Relaxed structures: Fm-3m ScSb(100) on 4H SiC(10-10)

7 cells of ScSb(100) on 4 of SiC(10-10), with [001] along [1-210]; the film is strained by +4.7% and −2.1% in the plane and −0.2% along its normal. The learned potential PET-MAD placed the film on the substrate, for up to three pairs of terminations. DFT then relaxed up to 6 Å on each side of the interface, with the rest of the substrate held and the rest of the film rigid, and the same atoms of each slab alone.

The interface (112 C, 28 Sb, 28 Sc and 112 Si atoms), relaxed in r2SCAN+rVV10:
280
Lattice="-6.1479 0 0 -3.074 -20.1256 0 0 0 43.2" pbc="T T F"
C -7.686 -19.432 7.267
C -4.612 -19.432 7.267
Si -7.686 -17.726 7.329
Si -4.612 -17.726 7.329
C -4.612 -9.369 7.267
C -1.538 -9.369 7.267
Si -4.612 -7.664 7.329
Si -1.538 -7.664 7.329
C -6.15 -16.867 7.886
C -3.076 -16.867 7.886
Si -6.15 -10.141 7.877
Si -3.076 -10.141 7.877
C -6.15 -6.804 7.886
C -3.076 -6.804 7.886
Si -6.15 -0.078 7.877
Si -3.076 -0.078 7.877
C -6.15 -11.931 8.114
C -3.076 -11.931 8.114
C -6.15 -1.869 8.114
C -3.076 -1.869 8.114
Si -6.15 -15.06 8.182
Si -3.076 -15.06 8.182
Si -6.15 -4.997 8.182
Si -3.076 -4.997 8.182
Si -7.687 -12.505 8.848
Si -4.613 -12.505 8.848
Si -4.613 -2.442 8.848
Si -1.539 -2.442 8.848
C -7.686 -14.437 8.92
C -4.612 -14.437 8.92
C -4.612 -4.374 8.92
C -1.538 -4.374 8.92
C -6.149 -19.498 9.794
C -3.075 -19.498 9.794
Si -6.148 -17.659 9.829
Si -3.074 -17.659 9.829
C -6.149 -9.436 9.794
C -3.075 -9.436 9.794
Si -6.148 -7.596 9.829
Si -3.074 -7.596 9.829
C -7.686 -16.957 10.652
C -4.612 -16.957 10.652
Si -7.685 -15.079 10.725
Si -4.611 -15.079 10.725
C -7.686 -11.947 10.701
C -4.612 -11.947 10.701
Si -4.612 -10.061 10.665
Si -1.538 -10.061 10.665
C -4.612 -6.894 10.652
C -1.538 -6.894 10.652
Si -4.611 -5.016 10.725
Si -1.537 -5.016 10.725
C -4.612 -1.884 10.701
C -1.538 -1.884 10.701
Si -4.612 0.002 10.665
Si -1.538 0.002 10.665
C -6.149 -14.462 11.569
C -3.075 -14.462 11.569
Si -6.148 -12.547 11.563
Si -3.074 -12.547 11.563
C -6.149 -4.399 11.569
C -3.075 -4.399 11.569
Si -6.148 -2.484 11.563
Si -3.074 -2.484 11.563
C -7.685 -19.501 12.459
C -4.611 -19.501 12.459
Si -7.685 -17.609 12.459
Si -4.611 -17.609 12.459
C -4.611 -9.438 12.459
C -1.537 -9.438 12.459
Si -4.611 -7.546 12.459
Si -1.537 -7.546 12.459
C -6.148 -16.979 13.346
C -3.074 -16.979 13.346
Si -6.148 -15.093 13.346
Si -3.074 -15.093 13.346
C -6.148 -11.947 13.346
C -3.074 -11.947 13.346
Si -6.148 -10.062 13.346
Si -3.074 -10.062 13.346
C -6.148 -6.916 13.346
C -3.074 -6.916 13.346
Si -6.148 -5.03 13.346
Si -3.074 -5.03 13.346
C -6.148 -1.884 13.346
C -3.074 -1.884 13.346
Si -3.074 0.001 13.346
Si 0 0.001 13.346
C -7.685 -14.47 14.233
C -4.611 -14.47 14.233
Si -7.685 -12.578 14.233
Si -4.611 -12.578 14.233
C -4.611 -4.407 14.233
C -1.537 -4.407 14.233
Si -4.611 -2.515 14.233
Si -1.537 -2.515 14.233
C -6.148 -19.501 15.121
C -3.074 -19.501 15.121
Si -6.148 -17.609 15.121
Si -3.074 -17.609 15.121
C -6.148 -9.438 15.121
C -3.074 -9.438 15.121
Si -6.148 -7.546 15.121
Si -3.074 -7.546 15.121
C -7.685 -16.979 16.008
C -4.611 -16.979 16.008
Si -7.685 -15.093 16.008
Si -4.611 -15.093 16.008
C -7.685 -11.947 16.008
C -4.611 -11.947 16.008
Si -4.611 -10.062 16.008
Si -1.537 -10.062 16.008
C -4.611 -6.916 16.008
C -1.537 -6.916 16.008
Si -4.611 -5.03 16.008
Si -1.537 -5.03 16.008
C -4.611 -1.884 16.008
C -1.537 -1.884 16.008
Si -4.611 0.001 16.008
Si -1.537 0.001 16.008
C -6.148 -14.47 16.895
C -3.074 -14.47 16.895
Si -6.148 -12.578 16.895
Si -3.074 -12.578 16.895
C -6.148 -4.407 16.895
C -3.074 -4.407 16.895
Si -6.148 -2.515 16.895
Si -3.074 -2.515 16.895
C -7.685 -19.501 17.783
C -4.611 -19.501 17.783
Si -7.685 -17.609 17.783
Si -4.611 -17.609 17.783
C -4.611 -9.438 17.783
C -1.537 -9.438 17.783
Si -4.611 -7.546 17.783
Si -1.537 -7.546 17.783
C -6.148 -16.979 18.67
C -3.074 -16.979 18.67
Si -6.148 -15.093 18.67
Si -3.074 -15.093 18.67
C -6.148 -11.947 18.67
C -3.074 -11.947 18.67
Si -6.148 -10.062 18.67
Si -3.074 -10.062 18.67
C -6.148 -6.916 18.67
C -3.074 -6.916 18.67
Si -6.148 -5.03 18.67
Si -3.074 -5.03 18.67
C -6.148 -1.884 18.67
C -3.074 -1.884 18.67
Si -3.074 0.001 18.67
Si 0 0.001 18.67
C -7.685 -14.47 19.558
C -4.611 -14.47 19.558
Si -7.685 -12.578 19.558
Si -4.611 -12.578 19.558
C -4.611 -4.407 19.558
C -1.537 -4.407 19.558
Si -4.611 -2.515 19.558
Si -1.537 -2.515 19.558
C -6.151 -19.495 20.448
C -3.053 -19.493 20.447
Si -6.137 -17.604 20.436
Si -3.072 -17.603 20.435
C -6.169 -9.44 20.465
C -3.093 -9.439 20.468
Si -6.166 -7.545 20.478
Si -3.092 -7.544 20.48
C -7.678 -16.978 21.304
C -4.603 -16.976 21.317
Si -7.68 -15.092 21.302
Si -4.603 -15.096 21.321
C -7.683 -11.943 21.333
C -4.612 -11.949 21.325
Si -4.614 -5.037 21.346
Si -1.538 -5.039 21.348
C -4.606 -1.87 21.33
C -1.528 -1.877 21.313
Si -4.602 0.001 21.345
Si -1.526 -0.005 21.278
Si -4.632 -10.056 21.369
Si -1.562 -10.051 21.377
C -4.632 -6.923 21.381
C -1.561 -6.925 21.389
C -6.154 -14.482 22.176
C -3.052 -14.481 22.181
Si -6.145 -12.596 22.192
Si -3.07 -12.589 22.192
C -6.147 -4.403 22.223
C -3.071 -4.392 22.22
Si -6.147 -2.521 22.201
Si -3.06 -2.512 22.191
C -4.59 -19.483 23.008
Si -4.596 -17.611 23.087
Si -7.672 -17.529 23.076
C -7.668 -19.443 23.215
C -4.662 -9.443 23.174
C -1.595 -9.449 23.195
Si -4.69 -7.542 23.212
Si -1.566 -7.536 23.228
Si -6.158 -15.126 23.943
C -3.053 -1.837 23.943
Si -2.979 -0.003 23.932
C -6.135 -17.011 24.01
C -3.055 -17.003 24.016
Si -3.031 -15.118 23.954
C -6.135 -12.005 23.985
C -3.086 -12.003 23.959
Si -6.194 -10.127 24.001
C -3.148 -6.859 24.041
Si -6.131 -5.032 24.027
Si -3.1 -4.988 24.024
C -6.146 -1.836 23.956
Si -0.056 0.002 23.95
C -6.196 -6.907 24.114
Si -3.145 -10.086 24.162
C -4.603 -14.58 24.75
Si -4.587 -12.742 24.77
Si -7.705 -12.623 24.833
C -1.529 -4.334 24.782
Si -4.6 -2.475 24.769
C -7.655 -14.507 24.858
C -4.614 -4.309 24.861
Si -1.532 -2.459 24.892
Sc -7.636 -18.374 25.603
Sc -4.589 -16.511 25.776
Sb -4.543 -19.422 26.275
Sc -6.475 -7.357 26.344
Sb -3.444 -7.208 26.266
Sb -7.625 -15.81 26.838
Sb -6.694 -10.126 26.763
Sc -3.59 -9.984 26.98
Sb -1.219 -4.655 26.961
Sc -4.349 -4.299 27.05
Sb -4.446 -1.228 27.07
Sb -4.044 -12.824 27.275
Sc -7.159 -13.012 27.358
Sc -1.328 -1.799 27.497
Sb -7.303 -18.62 29.87
Sb -4.201 -15.785 29.944
Sc -7.057 -9.974 29.889
Sb -7.152 -7.142 29.863
Sc -4.233 -18.593 30.002
Sc -7.262 -15.775 29.988
Sc -4.136 -12.888 30.049
Sb -3.995 -9.967 29.962
Sc -4.09 -7.142 30.042
Sb -4.214 -4.291 30.003
Sc -1.133 -4.321 30.022
Sc -4.28 -1.375 29.996
Sb -7.221 -12.864 30.136
Sb -1.186 -1.384 30.178
Sb -4.162 -18.633 32.883
Sb -7.236 -15.758 32.883
Sb -4.162 -12.883 32.883
Sb -7.236 -10.008 32.883
Sb -4.162 -7.133 32.883
Sb -1.088 -4.258 32.883
Sb -4.162 -1.382 32.883
Sc -7.232 -18.634 32.974
Sc -4.158 -15.759 32.974
Sc -7.232 -12.884 32.974
Sc -4.158 -10.009 32.974
Sc -7.232 -7.134 32.974
Sc -4.158 -4.259 32.974
Sc -1.084 -1.383 32.974
Sc -4.161 -18.628 35.701
Sc -7.235 -15.753 35.701
Sc -4.161 -12.878 35.701
Sc -7.235 -10.003 35.701
Sc -4.161 -7.128 35.701
Sc -1.087 -4.253 35.701
Sc -4.161 -1.378 35.701
Sb -7.232 -18.63 35.988
Sb -4.158 -15.755 35.988
Sb -7.232 -12.88 35.988
Sb -4.158 -10.005 35.988
Sb -7.232 -7.13 35.988
Sb -4.158 -4.255 35.988
Sb -1.084 -1.38 35.988

The strained slab of Fm-3m ScSb(100) alone (28 Sb and 28 Sc atoms), relaxed in r2SCAN+rVV10:
56
Lattice="-6.1479 0 0 -3.074 -20.1256 0 0 0 22.4" pbc="T T F"
Sb -4.183 -18.605 6.698
Sb -7.257 -15.73 6.698
Sb -4.183 -12.855 6.698
Sb -7.257 -9.98 6.698
Sb -4.183 -7.105 6.698
Sb -1.109 -4.23 6.698
Sb -4.183 -1.355 6.698
Sc -7.258 -18.605 6.967
Sc -4.184 -15.73 6.967
Sc -7.258 -12.855 6.967
Sc -4.184 -9.98 6.967
Sc -1.11 -7.105 6.967
Sc -4.184 -4.23 6.967
Sc -1.11 -1.355 6.967
Sc -4.183 -18.608 9.681
Sc -7.257 -15.733 9.681
Sc -4.183 -12.858 9.681
Sc -7.257 -9.983 9.681
Sc -4.183 -7.108 9.681
Sc -1.109 -4.233 9.681
Sc -4.183 -1.358 9.681
Sb -7.258 -18.608 9.8
Sb -4.184 -15.733 9.8
Sb -7.258 -12.858 9.8
Sb -4.184 -9.983 9.8
Sb -1.11 -7.108 9.8
Sb -4.184 -4.233 9.8
Sb -1.11 -1.358 9.8
Sb -4.185 -18.614 12.624
Sb -7.259 -15.739 12.624
Sb -4.185 -12.864 12.624
Sb -7.259 -9.989 12.624
Sb -4.185 -7.114 12.624
Sb -1.111 -4.239 12.624
Sb -4.185 -1.364 12.624
Sc -7.255 -18.615 12.714
Sc -4.181 -15.74 12.714
Sc -7.255 -12.865 12.714
Sc -4.181 -9.99 12.714
Sc -1.107 -7.115 12.714
Sc -4.181 -4.24 12.714
Sc -1.107 -1.365 12.714
Sc -4.184 -18.61 15.441
Sc -7.258 -15.734 15.441
Sc -4.184 -12.859 15.441
Sc -7.258 -9.984 15.441
Sc -4.184 -7.109 15.441
Sc -1.11 -4.234 15.441
Sc -4.184 -1.359 15.441
Sb -7.255 -18.612 15.728
Sb -4.181 -15.737 15.728
Sb -7.255 -12.861 15.728
Sb -4.181 -9.986 15.728
Sb -1.107 -7.111 15.728
Sb -4.181 -4.236 15.728
Sb -1.107 -1.361 15.728
